Relaxed crystal structures

PbBiO2I (P4/mmm), relaxed in r2SCAN+rVV10:
{"group": "P4/mmm", "cell": {"a": 4.023, "c": 13.639}, "sites": [["I", "1a", 0, 0, 0], ["Bi", "2h", 0.5, 0.5, 0.1663], ["O", "4i", 0, 0.5, 0.2418], ["Pb", "2g", 0, 0, 0.3415], ["I", "1d", 0.5, 0.5, 0.5]]}

Tl3Bi2O4Br3 (P4/mmm), relaxed in r2SCAN+rVV10:
{"group": "P4/mmm", "cell": {"a": 3.88, "c": 17.17}, "sites": [["Tl", "1a", 0, 0, 0], ["O", "4i", 0, 0.5, 0.0807], ["Bi", "2h", 0.5, 0.5, 0.1444], ["Br", "2g", 0, 0, 0.2674], ["Tl", "2h", 0.5, 0.5, 0.3833], ["Br", "1b", 0, 0, 0.5]]}

Tl3Bi2O4I3 (P4/mmm), relaxed in r2SCAN+rVV10:
{"group": "P4/mmm", "cell": {"a": 3.951, "c": 18.274}, "sites": [["Tl", "1a", 0, 0, 0], ["O", "4i", 0, 0.5, 0.0752], ["Bi", "2h", 0.5, 0.5, 0.1335], ["I", "2g", 0, 0, 0.2605], ["Tl", "2h", 0.5, 0.5, 0.3799], ["I", "1b", 0, 0, 0.5]]}

Tl3Bi2O4Cl3 (P4/mmm), relaxed in r2SCAN+rVV10:
{"group": "P4/mmm", "cell": {"a": 3.84, "c": 16.418}, "sites": [["Tl", "1a", 0, 0, 0], ["O", "4i", 0, 0.5, 0.0848], ["Bi", "2h", 0.5, 0.5, 0.1523], ["Cl", "2g", 0, 0, 0.2718], ["Tl", "2h", 0.5, 0.5, 0.3857], ["Cl", "1b", 0, 0, 0.5]]}

TlBiO2I (P4/mmm), relaxed in r2SCAN+rVV10:
{"group": "P4/mmm", "cell": {"a": 3.927, "c": 13.957}, "sites": [["Tl", "1a", 0, 0, 0], ["O", "4i", 0, 0.5, 0.0987], ["Bi", "2h", 0.5, 0.5, 0.1757], ["I", "2g", 0, 0, 0.3428], ["Tl", "1d", 0.5, 0.5, 0.5]]}

TlLuBi2O4I2 (P4/mmm), relaxed in r2SCAN+rVV10:
{"group": "P4/mmm", "cell": {"a": 3.895, "c": 13.936}, "sites": [["Lu", "1a", 0, 0, 0], ["O", "4i", 0, 0.5, 0.0954], ["Bi", "2h", 0.5, 0.5, 0.1739], ["I", "2g", 0, 0, 0.3414], ["Tl", "1d", 0.5, 0.5, 0.5]]}

TlBi2O4I (P4/mmm), relaxed in r2SCAN+rVV10:
{"group": "P4/mmm", "cell": {"a": 3.899, "c": 9.607}, "sites": [["Tl", "1a", 0, 0, 0], ["O", "4i", 0, 0.5, 0.1439], ["Bi", "2h", 0.5, 0.5, 0.257], ["I", "1b", 0, 0, 0.5]]}
